Relaxed point defects in InSc2As3O12 (Imma)

Each is one defect in a periodic cell, named by the atoms that it adds and removes. Nearby atoms may have rearranged, and its site needn't be the most stable one. Unless it was free, the lattice is the bulk crystal's, which may come from another functional.

One O vacancy (As12In4O47Sc8), relaxed in r2SCAN:
71
Lattice="0 -6.7651 -6.1486 0 6.7651 -6.1486 10.1386 3.3826 15.3715" pbc="T T T"
As 0 1.435 -10.056
O 1.262 1.763 -8.881
As 0 -1.615 -8.497
O 0 -2.886 -7.398
O 0 -0.401 -7.353
O 0 3.884 -7.297
In 0 -4.963 -6.984
In 0 1.728 -6.992
O 2.155 1.712 -6.505
O 2.144 -1.689 -5.745
As 3.396 1.707 -5.363
In 0 4.997 -5.38
In 0 -1.768 -5.344
O 0 -3.944 -5.018
O 0 0.389 -4.978
O 0 2.903 -4.966
O 3.396 0.445 -4.241
O 3.386 2.965 -4.238
As 0 1.635 -3.861
Sc 3.396 -1.677 -3.826
O 1.262 5.148 -3.474
O 1.275 -1.626 -3.346
O 1.272 1.671 -2.75
O 5.499 1.711 -2.72
As 0 -1.611 -2.251
Sc 3.399 1.692 -2.303
O 3.409 -2.935 -1.89
O 3.422 -0.421 -1.889
O 3.342 3.819 -1.879
O 3.358 6.339 -1.884
O 0 -0.379 -1.043
As 3.422 -1.679 -0.765
Sc 6.742 1.706 -0.752
As 3.372 5.083 -0.76
O 2.139 1.64 -0.366
O 4.637 1.712 -0.356
O 2.171 -1.671 0.375
O 4.671 -1.682 0.367
O 4.64 5.093 0.355
As 3.383 1.706 0.777
Sc 6.74 5.075 0.771
O 6.73 0.447 1.184
O 6.716 2.962 1.185
O 3.378 0.448 1.901
O 3.384 2.973 1.886
Sc 3.413 -1.675 2.302
As 6.716 1.703 2.309
O 5.482 -1.681 2.744
O 8 5.023 2.708
O 5.502 5.095 2.718
O 5.468 1.7 3.441
O 7.968 1.712 3.449
Sc 3.321 1.707 3.845
As 6.743 -1.676 3.86
As 6.755 5.088 3.851
O 6.743 -2.937 4.981
O 6.753 -0.417 4.984
O 6.76 3.831 4.975
O 6.754 6.355 4.96
Sc 6.726 1.708 5.376
O 8.877 1.766 5.749
O 4.657 1.701 5.819
O 8.866 -1.711 6.473
O 8.877 5.146 6.49
Sc 6.818 5.089 6.92
O 6.796 0.437 7.344
O 6.781 2.957 7.339
As 6.767 1.7 8.462
O 7.983 5.094 8.866
O 7.995 1.694 9.627
O 8.864 1.757 12.025
